Relaxed structures from a DFT study of SiMe3(OEt) adsorbed on hydroxylated anatase TiO2(001), with 4.7 terminal OH per nm²

They can include metastable forms and reference structures, such as a clean host or a free molecule. Learned potentials proposed many of the starting structures, and made any amorphous part.

A slab (C5H26O79SiTi36), relaxed in r2SCAN+rVV10 with the first 63 atoms held:
147
Lattice="11.3252 0 0 0 11.3252 0 0 0 36" pbc="T T F"
H 8.209 0.358 5
H 1.219 0.565 5.51
H 5.074 3.08 5.616
O 7.602 0.597 5.709
H 11.316 2.146 5.725
O 0.296 0.587 5.818
O 3.492 0.589 5.821
H 3.692 1.567 5.768
H 7.426 2.144 5.76
O 11.254 3.138 5.788
O 4.137 3.077 5.883
O 7.269 3.125 5.881
O 0.017 5.879 6.621
O 3.733 5.895 6.627
O 7.56 5.909 6.598
O 11.28 9.149 6.622
O 3.805 9.166 6.598
O 7.571 9.197 6.658
Ti 11.31 4.165 7.205
Ti 3.755 10.856 7.22
Ti 7.536 10.867 7.233
Ti 3.772 4.221 7.28
Ti 7.527 4.213 7.252
Ti 11.322 10.812 7.269
Ti -0.001 7.499 7.414
Ti 3.772 7.538 7.405
Ti 7.549 7.511 7.417
O 9.453 11.131 7.65
O 5.666 11.151 7.643
O 1.909 3.917 7.657
O 9.411 4.004 7.693
O 5.644 4.198 7.778
O 5.663 7.532 7.775
O 9.434 7.519 7.785
O 1.884 7.566 7.78
O 1.871 10.9 7.752
O 3.765 3.738 9.233
O 7.541 3.722 9.218
O 11.323 3.737 9.187
O 7.551 11.246 9.197
O 11.315 11.25 9.237
O 3.781 11.277 9.204
O 3.774 7.502 9.328
O 7.546 7.479 9.333
O 11.324 7.494 9.337
Ti 1.874 3.714 9.639
Ti 9.431 3.734 9.633
Ti 5.655 11.305 9.639
Ti 9.438 11.298 9.65
Ti 5.659 3.75 9.663
Ti 1.887 7.501 9.727
Ti 5.658 7.518 9.728
Ti 9.437 7.51 9.728
Ti 1.89 11.271 9.658
O 1.877 1.839 10.058
O 5.665 1.846 10.059
O 9.434 1.844 10.06
O 1.883 5.615 10.093
O 5.657 5.631 10.125
O 9.435 5.617 10.103
O 1.894 9.389 10.119
O 5.66 9.404 10.093
O 9.427 9.398 10.096
O 5.644 11.284 11.601
O 9.447 11.296 11.64
O 1.875 3.724 11.672
O 5.667 3.723 11.694
O 9.422 3.727 11.678
O 1.887 7.51 11.672
O 5.66 7.518 11.699
O 9.422 7.508 11.686
O 1.876 11.293 11.657
Ti 1.884 9.412 12.04
Ti 5.656 9.409 12.031
Ti 9.428 9.415 12.029
Ti 5.652 1.826 12.075
Ti 1.882 1.86 12.108
Ti 9.437 1.868 12.098
Ti 1.877 5.61 12.097
Ti 5.666 5.588 12.125
Ti 9.428 5.602 12.126
O 3.769 9.415 12.438
O 7.543 9.42 12.426
O 11.32 9.373 12.426
O 3.767 1.849 12.527
O 7.55 1.813 12.505
O 11.315 1.838 12.548
O 3.775 5.62 12.531
O 11.318 5.597 12.543
O 7.537 5.622 12.578
O 5.666 1.387 13.961
O 1.891 6.013 13.998
O 1.878 9.41 13.995
O 9.431 9.406 13.976
O 5.659 9.466 13.984
O 1.892 1.677 14.079
O 9.407 1.701 14.091
O 5.629 5.781 14.119
O 9.446 5.865 14.071
Ti 11.316 9.383 14.339
Ti 3.771 9.422 14.357
Ti 7.543 9.401 14.351
Ti -0.001 1.434 14.527
Ti 3.789 1.402 14.502
Ti 7.538 1.378 14.465
Ti 0.005 6.068 14.515
Ti 3.768 6.091 14.483
Ti 7.553 6.056 14.562
O 3.803 7.769 15.123
O 7.524 7.772 15.134
O 11.297 11.078 15.082
O 11.308 7.772 15.153
O 3.728 11.048 15.167
O 7.604 11.047 15.152
O 4.109 2.492 15.875
O 7.136 2.514 15.859
H 3.867 3.463 15.949
O 0.218 4.978 15.895
O 3.419 4.957 15.904
O 0.002 2.429 16.041
H 0.101 3.99 16.02
H 7.511 4.061 16.035
O 7.605 5.051 16.003
H 6.179 2.528 16.063
H 2.479 4.944 16.158
H 9.639 10.134 16.812
H 11.078 1.997 16.917
H 1.568 11.05 16.987
H 9.43 3.615 17.588
H 8.553 1.263 17.673
H 10.316 8.807 17.767
C 9.88 9.808 17.826
C 1.47 10.897 18.062
O 10.549 1.257 18.238
H 1.875 9.908 18.295
H 8.937 9.722 18.373
C 9.184 1.661 18.474
C 9.101 3.167 18.527
H 2.099 0.311 18.563
Si 11.038 11.022 18.643
H 8.069 3.478 18.695
H 9.721 3.559 19.335
H 8.844 1.225 19.419
C 10.955 10.834 20.497
H 11.311 9.842 20.786
H 9.94 10.936 20.884
H 0.261 0.246 20.997

A slab (C5H26O79SiTi36), relaxed in r2SCAN+rVV10 with the first 63 atoms held:
147
Lattice="11.3252 0 0 0 11.3252 0 0 0 36" pbc="T T F"
H 8.209 0.358 5
H 1.219 0.565 5.51
H 5.074 3.08 5.616
O 7.602 0.597 5.709
H 11.316 2.146 5.725
O 0.296 0.587 5.818
O 3.492 0.589 5.821
H 3.692 1.567 5.768
H 7.426 2.144 5.76
O 11.254 3.138 5.788
O 4.137 3.077 5.883
O 7.269 3.125 5.881
O 0.017 5.879 6.621
O 3.733 5.895 6.627
O 7.56 5.909 6.598
O 11.28 9.149 6.622
O 3.805 9.166 6.598
O 7.571 9.197 6.658
Ti 11.31 4.165 7.205
Ti 3.755 10.856 7.22
Ti 7.536 10.867 7.233
Ti 3.772 4.221 7.28
Ti 7.527 4.213 7.252
Ti 11.322 10.812 7.269
Ti -0.001 7.499 7.414
Ti 3.772 7.538 7.405
Ti 7.549 7.511 7.417
O 9.453 11.131 7.65
O 5.666 11.151 7.643
O 1.909 3.917 7.657
O 9.411 4.004 7.693
O 5.644 4.198 7.778
O 5.663 7.532 7.775
O 9.434 7.519 7.785
O 1.884 7.566 7.78
O 1.871 10.9 7.752
O 3.765 3.738 9.233
O 7.541 3.722 9.218
O 11.323 3.737 9.187
O 7.551 11.246 9.197
O 11.315 11.25 9.237
O 3.781 11.277 9.204
O 3.774 7.502 9.328
O 7.546 7.479 9.333
O 11.324 7.494 9.337
Ti 1.874 3.714 9.639
Ti 9.431 3.734 9.633
Ti 5.655 11.305 9.639
Ti 9.438 11.298 9.65
Ti 5.659 3.75 9.663
Ti 1.887 7.501 9.727
Ti 5.658 7.518 9.728
Ti 9.437 7.51 9.728
Ti 1.89 11.271 9.658
O 1.877 1.839 10.058
O 5.665 1.846 10.059
O 9.434 1.844 10.06
O 1.883 5.615 10.093
O 5.657 5.631 10.125
O 9.435 5.617 10.103
O 1.894 9.389 10.119
O 5.66 9.404 10.093
O 9.427 9.398 10.096
O 5.644 11.284 11.6
O 9.448 11.296 11.64
O 1.875 3.724 11.672
O 5.667 3.723 11.694
O 9.422 3.727 11.678
O 1.887 7.51 11.672
O 5.659 7.518 11.699
O 9.422 7.508 11.686
O 1.876 11.293 11.657
Ti 1.884 9.412 12.04
Ti 5.656 9.409 12.031
Ti 9.428 9.415 12.029
Ti 5.652 1.826 12.075
Ti 1.881 1.86 12.108
Ti 9.437 1.868 12.098
Ti 1.878 5.61 12.097
Ti 5.666 5.588 12.125
Ti 9.428 5.602 12.126
O 3.769 9.415 12.438
O 7.543 9.42 12.426
O 11.32 9.373 12.426
O 3.767 1.848 12.527
O 7.55 1.813 12.505
O 11.315 1.838 12.548
O 3.775 5.62 12.532
O 11.318 5.597 12.543
O 7.537 5.622 12.578
O 5.666 1.387 13.96
O 1.891 6.014 13.998
O 1.878 9.411 13.995
O 9.432 9.406 13.975
O 5.659 9.468 13.984
O 1.892 1.68 14.079
O 9.407 1.703 14.091
O 5.629 5.782 14.119
O 9.446 5.867 14.07
Ti 11.316 9.383 14.339
Ti 3.771 9.424 14.357
Ti 7.543 9.402 14.35
Ti -0.001 1.434 14.528
Ti 3.789 1.403 14.502
Ti 7.538 1.38 14.465
Ti 0.005 6.068 14.515
Ti 3.768 6.092 14.484
Ti 7.553 6.057 14.562
O 3.804 7.77 15.122
O 7.524 7.773 15.134
O 11.296 11.079 15.082
O 11.308 7.772 15.153
O 3.727 11.05 15.168
O 7.605 11.048 15.151
O 4.113 2.495 15.872
O 7.133 2.517 15.858
H 3.868 3.466 15.949
O 0.217 4.977 15.893
O 3.419 4.959 15.905
O 0.002 2.428 16.044
H 0.101 3.988 16.021
H 7.51 4.062 16.035
O 7.606 5.052 16.004
H 6.175 2.531 16.059
H 2.479 4.946 16.159
H 9.623 10.136 16.802
H 11.07 1.998 16.918
H 1.547 11.052 16.992
H 9.43 3.622 17.588
H 8.532 1.279 17.695
H 10.28 8.807 17.769
C 9.852 9.812 17.82
C 1.446 10.886 18.065
O 10.534 1.257 18.24
H 1.842 9.891 18.287
H 8.904 9.736 18.359
C 9.175 1.676 18.487
C 9.108 3.182 18.533
H 2.08 0.29 18.577
Si 11.013 11.019 18.643
H 8.082 3.505 18.712
H 9.742 3.572 19.331
H 8.842 1.249 19.439
C 10.926 10.827 20.496
H 11.279 9.832 20.782
H 9.91 10.928 20.882
H 0.232 0.236 21.001

A slab (C5H26O79SiTi36), relaxed in r2SCAN+rVV10 with the first 63 atoms held:
147
Lattice="11.3252 0 0 0 11.3252 0 0 0 36" pbc="T T F"
H 8.209 0.358 5
H 1.219 0.565 5.51
H 5.074 3.08 5.616
O 7.602 0.597 5.709
H 11.316 2.146 5.725
O 0.296 0.587 5.818
O 3.492 0.589 5.821
H 3.692 1.567 5.768
H 7.426 2.144 5.76
O 11.254 3.138 5.788
O 4.137 3.077 5.883
O 7.269 3.125 5.881
O 0.017 5.879 6.621
O 3.733 5.895 6.627
O 7.56 5.909 6.598
O 11.28 9.149 6.622
O 3.805 9.166 6.598
O 7.571 9.197 6.658
Ti 11.31 4.165 7.205
Ti 3.755 10.856 7.22
Ti 7.536 10.867 7.233
Ti 3.772 4.221 7.28
Ti 7.527 4.213 7.252
Ti 11.322 10.812 7.269
Ti -0.001 7.499 7.414
Ti 3.772 7.538 7.405
Ti 7.549 7.511 7.417
O 9.453 11.131 7.65
O 5.666 11.151 7.643
O 1.909 3.917 7.657
O 9.411 4.004 7.693
O 5.644 4.198 7.778
O 5.663 7.532 7.775
O 9.434 7.519 7.785
O 1.884 7.566 7.78
O 1.871 10.9 7.752
O 3.765 3.738 9.233
O 7.541 3.722 9.218
O 11.323 3.737 9.187
O 7.551 11.246 9.197
O 11.315 11.25 9.237
O 3.781 11.277 9.204
O 3.774 7.502 9.328
O 7.546 7.479 9.333
O 11.324 7.494 9.337
Ti 1.874 3.714 9.639
Ti 9.431 3.734 9.633
Ti 5.655 11.305 9.639
Ti 9.438 11.298 9.65
Ti 5.659 3.75 9.663
Ti 1.887 7.501 9.727
Ti 5.658 7.518 9.728
Ti 9.437 7.51 9.728
Ti 1.89 11.271 9.658
O 1.877 1.839 10.058
O 5.665 1.846 10.059
O 9.434 1.844 10.06
O 1.883 5.615 10.093
O 5.657 5.631 10.125
O 9.435 5.617 10.103
O 1.894 9.389 10.119
O 5.66 9.404 10.093
O 9.427 9.398 10.096
O 5.651 11.285 11.603
O 9.447 11.295 11.639
O 1.878 3.724 11.672
O 5.668 3.723 11.694
O 9.422 3.727 11.678
O 1.89 7.51 11.67
O 5.658 7.518 11.699
O 9.427 7.508 11.687
O 1.875 11.292 11.657
Ti 1.887 9.412 12.039
Ti 5.658 9.409 12.03
Ti 9.431 9.415 12.029
Ti 5.657 1.828 12.078
Ti 1.88 1.86 12.11
Ti 9.436 1.867 12.097
Ti 1.879 5.61 12.096
Ti 5.669 5.588 12.125
Ti 9.429 5.601 12.125
O 3.771 9.42 12.437
O 7.545 9.412 12.424
O 11.322 9.373 12.427
O 3.768 1.843 12.526
O 7.551 1.817 12.51
O 11.314 1.838 12.547
O 3.777 5.621 12.531
O 11.32 5.596 12.541
O 7.539 5.623 12.577
O 5.667 1.409 13.97
O 1.892 6.025 13.995
O 1.882 9.399 13.994
O 9.435 9.421 13.977
O 5.66 9.467 13.982
O 1.891 1.68 14.079
O 9.41 1.692 14.087
O 5.631 5.782 14.119
O 9.449 5.854 14.071
Ti 7.545 9.4 14.346
Ti 11.321 9.382 14.339
Ti 3.773 9.425 14.358
Ti 3.788 1.405 14.498
Ti 7.541 1.381 14.476
Ti 11.318 1.431 14.529
Ti 0.006 6.065 14.511
Ti 3.771 6.097 14.479
Ti 7.555 6.052 14.564
O 3.811 7.774 15.123
O 7.53 7.771 15.132
O 11.296 7.769 15.148
O 7.591 11.045 15.143
O 0.001 11.075 15.086
O 3.721 11.053 15.173
O 4.078 2.492 15.881
O 7.166 2.509 15.88
H 3.852 3.468 15.944
O 0.233 4.971 15.888
O 3.414 4.963 15.897
O 11.298 2.419 16.048
H 0.07 3.991 16.022
O 7.61 5.053 16.006
H 6.217 2.523 16.109
H 7.546 4.062 16.055
H 2.469 4.955 16.13
H 0.162 1.962 16.924
H 1.565 10.031 16.875
H 9.64 11.002 16.925
H 2.615 1.183 17.568
H 1.751 3.537 17.821
H 0.769 8.725 17.763
C 1.25 9.7 17.868
C 9.691 10.88 18.007
O 0.656 1.17 18.244
H 9.236 9.917 18.255
C 2.045 1.502 18.445
H 9.075 0.336 18.46
H 2.154 9.558 18.465
Si 0.106 10.956 18.644
C 2.179 2.989 18.662
H 3.232 3.263 18.744
H 2.426 0.953 19.313
H 1.66 3.3 19.569
C 0.13 10.783 20.5
H 11.098 9.792 20.79
H 1.133 10.898 20.915
H 10.806 0.198 20.972

A slab (C5H26O79SiTi36), relaxed in r2SCAN+rVV10 with the first 63 atoms held:
147
Lattice="11.3252 0 0 0 11.3252 0 0 0 36" pbc="T T F"
H 8.209 0.358 5
H 1.219 0.565 5.51
H 5.074 3.08 5.616
O 7.602 0.597 5.709
H 11.316 2.146 5.725
O 0.296 0.587 5.818
O 3.492 0.589 5.821
H 3.692 1.567 5.768
H 7.426 2.144 5.76
O 11.254 3.138 5.788
O 4.137 3.077 5.883
O 7.269 3.125 5.881
O 0.017 5.879 6.621
O 3.733 5.895 6.627
O 7.56 5.909 6.598
O 11.28 9.149 6.622
O 3.805 9.166 6.598
O 7.571 9.197 6.658
Ti 11.31 4.165 7.205
Ti 3.755 10.856 7.22
Ti 7.536 10.867 7.233
Ti 3.772 4.221 7.28
Ti 7.527 4.213 7.252
Ti 11.322 10.812 7.269
Ti -0.001 7.499 7.414
Ti 3.772 7.538 7.405
Ti 7.549 7.511 7.417
O 9.453 11.131 7.65
O 5.666 11.151 7.643
O 1.909 3.917 7.657
O 9.411 4.004 7.693
O 5.644 4.198 7.778
O 5.663 7.532 7.775
O 9.434 7.519 7.785
O 1.884 7.566 7.78
O 1.871 10.9 7.752
O 3.765 3.738 9.233
O 7.541 3.722 9.218
O 11.323 3.737 9.187
O 7.551 11.246 9.197
O 11.315 11.25 9.237
O 3.781 11.277 9.204
O 3.774 7.502 9.328
O 7.546 7.479 9.333
O 11.324 7.494 9.337
Ti 1.874 3.714 9.639
Ti 9.431 3.734 9.633
Ti 5.655 11.305 9.639
Ti 9.438 11.298 9.65
Ti 5.659 3.75 9.663
Ti 1.887 7.501 9.727
Ti 5.658 7.518 9.728
Ti 9.437 7.51 9.728
Ti 1.89 11.271 9.658
O 1.877 1.839 10.058
O 5.665 1.846 10.059
O 9.434 1.844 10.06
O 1.883 5.615 10.093
O 5.657 5.631 10.125
O 9.435 5.617 10.103
O 1.894 9.389 10.119
O 5.66 9.404 10.093
O 9.427 9.398 10.096
O 5.644 11.285 11.604
O 9.445 11.295 11.638
O 1.876 3.724 11.672
O 5.666 3.724 11.694
O 9.421 3.726 11.679
O 1.884 7.511 11.671
O 5.657 7.517 11.699
O 9.427 7.508 11.687
O 1.876 11.293 11.655
Ti 1.882 9.413 12.04
Ti 5.654 9.409 12.03
Ti 9.43 9.415 12.03
Ti 5.653 1.829 12.076
Ti 1.881 1.859 12.107
Ti 9.434 1.866 12.096
Ti 1.876 5.611 12.097
Ti 5.665 5.589 12.126
Ti 9.429 5.601 12.127
O 3.767 9.414 12.437
O 7.543 9.414 12.422
O 11.32 9.38 12.431
O 3.767 1.846 12.527
O 7.548 1.814 12.505
O 11.313 1.838 12.546
O 3.774 5.619 12.533
O 11.318 5.595 12.544
O 7.537 5.622 12.579
O 5.667 1.414 13.971
O 1.889 6.03 13.995
O 1.878 9.416 13.997
O 9.431 9.419 13.976
O 5.658 9.466 13.981
O 1.891 1.669 14.075
O 9.405 1.685 14.085
O 5.628 5.783 14.119
O 9.447 5.867 14.07
Ti 7.543 9.397 14.344
Ti 11.318 9.396 14.347
Ti 3.77 9.423 14.357
Ti 3.787 1.403 14.503
Ti 7.538 1.375 14.468
Ti 11.322 1.434 14.522
Ti 0.004 6.08 14.517
Ti 3.766 6.094 14.483
Ti 7.553 6.052 14.563
O 3.806 7.772 15.124
O 7.525 7.771 15.133
O 7.589 11.041 15.149
O 11.299 11.084 15.103
O 11.298 7.785 15.156
O 3.732 11.05 15.172
O 4.07 2.487 15.886
O 7.182 2.498 15.884
O 0.227 4.997 15.897
O 3.409 4.96 15.9
O 11.308 2.456 16.018
H 3.848 3.464 15.951
H 0.082 4.012 16.024
H 7.55 4.056 16.045
O 7.612 5.047 16.002
H 6.236 2.512 16.123
H 2.467 4.952 16.15
H 9.39 0.378 16.902
H 11.184 1.968 16.893
H 1.801 10.342 16.912
H 0.566 9.351 17.709
H 2.53 1.776 17.856
C 1.396 10.041 17.881
C 9.636 0.381 17.966
O 10.93 0.997 18.112
H 9.689 10.659 18.286
H 8.563 2.181 18.434
H 2.175 9.483 18.408
H 7.613 0.701 18.594
C 8.599 1.14 18.758
Si 0.893 0.219 18.858
C 2.236 1.496 18.871
H 3.13 1.115 19.37
H 1.92 2.4 19.396
H 8.824 1.111 19.826
H 10.844 10.354 20.558
C 0.358 11.054 20.576
H 1.177 10.562 21.105
H 0.058 0.6 21.161

A slab (C5H26O79SiTi36), relaxed in r2SCAN+rVV10 with the first 63 atoms held:
147
Lattice="11.3252 0 0 0 11.3252 0 0 0 36" pbc="T T F"
H 8.209 0.358 5
H 1.219 0.565 5.51
H 5.074 3.08 5.616
O 7.602 0.597 5.709
H 11.316 2.146 5.725
O 0.296 0.587 5.818
O 3.492 0.589 5.821
H 3.692 1.567 5.768
H 7.426 2.144 5.76
O 11.254 3.138 5.788
O 4.137 3.077 5.883
O 7.269 3.125 5.881
O 0.017 5.879 6.621
O 3.733 5.895 6.627
O 7.56 5.909 6.598
O 11.28 9.149 6.622
O 3.805 9.166 6.598
O 7.571 9.197 6.658
Ti 11.31 4.165 7.205
Ti 3.755 10.856 7.22
Ti 7.536 10.867 7.233
Ti 3.772 4.221 7.28
Ti 7.527 4.213 7.252
Ti 11.322 10.812 7.269
Ti -0.001 7.499 7.414
Ti 3.772 7.538 7.405
Ti 7.549 7.511 7.417
O 9.453 11.131 7.65
O 5.666 11.151 7.643
O 1.909 3.917 7.657
O 9.411 4.004 7.693
O 5.644 4.198 7.778
O 5.663 7.532 7.775
O 9.434 7.519 7.785
O 1.884 7.566 7.78
O 1.871 10.9 7.752
O 3.765 3.738 9.233
O 7.541 3.722 9.218
O 11.323 3.737 9.187
O 7.551 11.246 9.197
O 11.315 11.25 9.237
O 3.781 11.277 9.204
O 3.774 7.502 9.328
O 7.546 7.479 9.333
O 11.324 7.494 9.337
Ti 1.874 3.714 9.639
Ti 9.431 3.734 9.633
Ti 5.655 11.305 9.639
Ti 9.438 11.298 9.65
Ti 5.659 3.75 9.663
Ti 1.887 7.501 9.727
Ti 5.658 7.518 9.728
Ti 9.437 7.51 9.728
Ti 1.89 11.271 9.658
O 1.877 1.839 10.058
O 5.665 1.846 10.059
O 9.434 1.844 10.06
O 1.883 5.615 10.093
O 5.657 5.631 10.125
O 9.435 5.617 10.103
O 1.894 9.389 10.119
O 5.66 9.404 10.093
O 9.427 9.398 10.096
O 5.635 11.284 11.612
O 9.462 11.29 11.636
O 1.912 3.723 11.657
O 5.668 3.721 11.691
O 9.375 3.72 11.66
O 1.872 7.516 11.666
O 5.647 7.522 11.699
O 9.47 7.506 11.702
O 1.865 11.293 11.666
Ti 5.663 9.41 12.037
Ti 5.638 1.833 12.073
Ti 1.884 1.871 12.089
Ti 9.405 1.857 12.073
Ti 1.895 5.617 12.079
Ti 5.672 5.592 12.117
Ti 9.424 5.584 12.113
Ti 1.851 9.414 12.059
Ti 9.489 9.409 12.058
O 3.758 9.415 12.449
O 7.567 9.399 12.421
O 3.752 1.812 12.526
O 7.528 1.768 12.47
O 11.306 1.864 12.494
O 0.003 5.531 12.491
O 3.788 5.62 12.514
O 0.013 9.395 12.512
O 7.537 5.66 12.551
O 5.658 1.545 13.997
O 1.903 6.059 13.954
O 5.671 9.467 13.979
O 9.454 9.465 14.014
O 1.869 1.841 14.1
O 9.379 1.77 14.051
O 5.639 5.744 14.115
O 9.444 5.667 14.065
O 1.876 9.363 14.052
Ti 3.786 9.429 14.346
Ti 7.576 9.395 14.322
Ti 7.529 1.397 14.449
Ti 11.315 1.557 14.441
Ti 0.009 5.967 14.439
Ti 3.777 1.455 14.518
Ti 3.777 6.088 14.467
Ti 0.028 9.393 14.511
Ti 7.56 6.022 14.553
O 11.287 11.217 14.923
O 11.162 7.646 14.974
O 7.567 7.745 15.084
O 3.854 7.768 15.108
O 3.724 11.084 15.12
O 7.562 11.067 15.097
O 4.017 2.49 15.942
O 7.306 2.486 15.934
O 0.416 4.966 15.871
O 3.345 4.978 15.873
O 11.064 2.546 16.013
H 3.817 3.469 15.997
H 0.158 4.005 16.014
H 2.376 4.932 16.025
O 7.59 5.061 16.031
H 7.557 4.069 16.067
H 6.399 2.45 16.281
H 10.188 2.508 16.414
H 1.793 7.91 16.378
H 9.551 0.252 16.616
H 1.76 0.934 16.69
O 0.458 9.418 16.792
C 1.328 8.341 17.261
H 11.058 6.917 17.461
C 9.804 0.009 17.645
C 1.609 0.589 17.709
H 2.13 8.789 17.86
Si 0.211 10.707 17.892
H 2.544 0.128 18.038
C 0.577 7.287 18.039
H 9.095 10.572 17.979
H 1.244 6.444 18.228
H 9.636 0.893 18.268
H 1.44 1.47 18.332
H 0.218 7.66 18.995
C 0.277 10.114 19.665
H 10.76 9.478 19.94
H 1.202 9.604 19.935
H 0.217 11.014 20.286
